Relaxed point defects in Ti4TaN4 (I4/m)

Each is one defect in a periodic cell, named by the atoms that it adds and removes. Nearby atoms may have rearranged, and its site needn't be the most stable one. Unless it was free, the lattice is the bulk crystal's, which may come from another functional.

One interstitial As atom (AsN32Ta8Ti32), relaxed in r2SCAN with the lattice free:
73
Lattice="-6.7468 6.7468 0 6.7468 6.7468 0 0 -6.7468 -8.5634" pbc="T T T"
N -1.307 -2.685 -6.412
Ti 0.706 -2.063 -6.406
N 2.707 -1.336 -6.418
Ti -2.072 -0.68 -6.418
Ti -4.686 0.699 -6.406
Ti 2.076 0.671 -6.418
N -2.702 1.327 -6.418
N 4.069 1.305 -6.412
Ti -0.701 2.054 -6.406
Ti 6.073 2.07 -6.418
N -5.413 2.7 -6.418
N 1.312 2.676 -6.412
Ta -3.371 3.369 -6.376
N -1.329 4.038 -6.418
Ti 0.678 4.668 -6.418
N 2.683 5.433 -6.412
Ti -2.056 6.039 -6.406
Ta 3.376 3.369 -6.144
N 0.681 -2.03 -4.292
N -2.024 -0.683 -4.281
Ta 0.002 -0.004 -4.287
N 2.028 0.674 -4.281
Ti -2.69 1.283 -4.291
Ti 4.057 1.283 -4.282
N -0.676 2.022 -4.292
Ti -5.457 2.688 -4.291
Ti 1.29 2.688 -4.282
Ti -1.285 4.05 -4.291
Ti 5.462 4.05 -4.282
N 0.681 4.716 -4.281
Ti -4.052 5.455 -4.291
Ti 2.695 5.455 -4.282
N -2.024 6.064 -4.292
Ta 0.002 6.742 -4.287
N 2.028 7.421 -4.292
N -0.676 8.768 -4.281
Ta -3.371 3.369 -2.43
Ti 2.061 0.699 -2.167
N -2.678 1.305 -2.161
Ti -0.673 2.07 -2.155
N 1.334 2.7 -2.155
Ta 3.376 3.369 -2.197
N 5.418 4.038 -2.155
N -1.307 4.062 -2.161
Ti -6.069 4.668 -2.155
Ti 0.706 4.684 -2.167
N -4.064 5.433 -2.161
N 2.707 5.411 -2.155
Ti 4.69 6.039 -2.167
Ti -2.072 6.067 -2.155
Ti 2.076 7.418 -2.155
N -2.702 8.074 -2.155
Ti -0.701 8.801 -2.167
N 1.312 9.423 -2.161
N -0.649 2.046 -0.005
Ti 1.334 2.695 -0.005
As -3.371 3.369 -0.005
Ti -1.136 4.124 -0.005
N 0.774 4.726 -0.005
Ti 2.702 5.411 -0.005
Ti -4.126 5.604 -0.005
N 4.733 5.971 -0.005
N -2.048 6.091 -0.005
Ta -6.744 6.742 -0.005
Ta 0.002 6.742 -0.005
N 2.053 7.394 -0.005
N -4.728 7.514 -0.005
Ti 4.131 7.881 -0.005
Ti -2.697 8.074 -0.005
N -0.769 8.759 -0.005
Ti 1.141 9.361 -0.005
Ti -1.329 10.79 -0.005
N 0.654 11.439 -0.005
